Relaxed point defects in SrTiO3 (Pm-3m)

Each is one defect in a periodic cell, named by the atoms that it adds and removes. Nearby atoms may have rearranged, and its site needn't be the most stable one. Unless it was free, the lattice is the bulk crystal's, which may come from another functional.

One interstitial Sr atom (O36Sr13Ti12, charge +2), loosely relaxed in r2SCAN:
61
Lattice="3.907 7.814 3.907 3.907 3.907 -7.814 -3.907 7.814 -3.907" pbc="T T T"
O 0.012 9.989 -9.978
Sr 0.035 11.72 -7.922
Sr 0.019 7.792 -7.805
O 1.89 9.738 -7.838
O -1.884 9.774 -7.825
O 1.849 13.707 -7.821
O 3.945 5.617 -6.084
O -1.786 7.828 -5.995
O 3.907 9.787 -6.009
O 3.886 13.68 -5.966
O 0.085 9.729 -5.89
Ti -1.874 9.83 -5.917
Ti 1.962 9.77 -5.92
O 1.949 11.733 -5.873
Ti 1.943 13.688 -5.888
O 5.817 15.638 -5.851
O 0.042 5.945 -5.842
Ti 1.937 5.893 -5.831
O 2.093 7.805 -5.834
O 5.805 7.813 -5.839
O 2.077 15.642 -5.826
Sr 3.669 11.691 -3.952
Sr 0.041 3.905 -3.912
O -1.696 5.749 -3.884
O 2.032 5.916 -3.903
Sr -2.641 7.832 -3.873
Sr 0.308 7.844 -3.919
Sr 3.928 7.828 -3.871
O 5.615 9.67 -3.917
O 2 9.757 -3.898
O -1.681 9.897 -3.907
Sr 0.045 11.701 -3.945
Sr 6.624 11.696 -3.921
O 1.963 13.635 -3.909
O 5.684 13.772 -3.935
O 2.088 3.904 -2.043
O 2.039 11.735 -2.001
Ti 2.015 13.635 -1.997
Ti -1.82 5.804 -1.898
Ti 2.012 5.844 -1.932
O 3.939 5.968 -1.933
O -1.621 7.814 -1.857
O 1.855 7.806 -1.897
O 3.899 9.638 -1.87
Ti 2.002 9.745 -1.919
Ti 5.841 9.7 -1.906
Ti -1.832 9.828 -1.879
O 5.643 11.72 -1.854
O 0.064 1.867 -1.803
O 0.083 5.691 -1.843
O 0.058 9.923 -1.825
O 0.036 13.802 -1.747
Sr 0.022 3.797 0.011
O 2.11 5.765 0.009
Sr 0.023 7.822 0.002
O 2.05 9.857 0.016
Sr 0.042 11.827 0.015
Sr 3.927 7.802 0.086
O 1.832 7.822 1.789
Ti 1.886 5.804 1.872
Ti 1.882 9.826 1.881

Ti in place of one Sr atom (O36Sr11Ti13, charge +2), loosely relaxed in r2SCAN:
60
Lattice="3.907 7.814 3.907 3.907 3.907 -7.814 -3.907 7.814 -3.907" pbc="T T T"
Ti 1.875 9.823 -9.815
Ti 1.877 13.627 -9.792
O 1.859 11.729 -9.703
O 2.242 5.633 -7.845
Sr 3.847 7.751 -7.838
O 1.916 9.766 -7.811
Sr -0.032 11.717 -7.847
Sr 3.849 11.719 -7.838
O 2.073 13.7 -7.781
Sr 3.868 15.632 -7.81
O 2.363 3.876 -6.15
Ti 5.756 9.651 -5.958
O 0.009 13.551 -5.969
Ti 1.925 5.875 -5.863
O -1.678 7.838 -5.899
O 1.816 7.758 -5.935
O 3.927 9.577 -5.941
Ti 1.869 9.769 -5.921
O 2.081 11.723 -5.863
Ti 1.886 13.66 -5.898
Ti 5.781 13.76 -5.911
O 1.802 15.676 -5.88
O 3.945 17.38 -5.912
Ti -2.041 9.706 -5.801
O 0.019 9.899 -5.838
O 3.965 6.095 -5.72
O 5.672 11.711 -5.658
O 3.911 13.824 -5.683
Ti 6.828 11.557 -4.162
O 1.884 5.735 -3.958
Sr -0.031 11.67 -3.971
O 2.001 2.057 -3.927
O -1.744 5.826 -3.874
Sr -0.036 7.814 -3.896
Sr 3.854 7.828 -3.882
O -1.959 9.801 -3.887
O 2 9.762 -3.917
O 5.803 9.928 -3.92
Sr 3.656 11.736 -3.885
Sr 3.854 15.674 -3.913
O 1.749 13.698 -3.84
O 3.956 13.48 -2.081
Ti 1.901 5.82 -1.983
O 2.109 7.819 -1.995
O 0.02 9.62 -1.993
Ti 1.872 9.739 -1.994
O -1.789 3.873 -1.904
O 1.816 3.908 -1.887
Ti 5.797 9.749 -1.883
O 3.923 10.002 -1.895
O -1.701 11.765 -1.923
O 1.723 11.778 -1.927
Ti 1.898 13.732 -1.905
O 0.048 5.99 -1.849
O -0.014 14.208 -1.511
O 2.125 5.923 0.034
Sr 3.87 7.818 -0.023
O 1.882 9.713 0.036
Sr 3.85 11.722 0.028
O 3.921 9.528 1.907
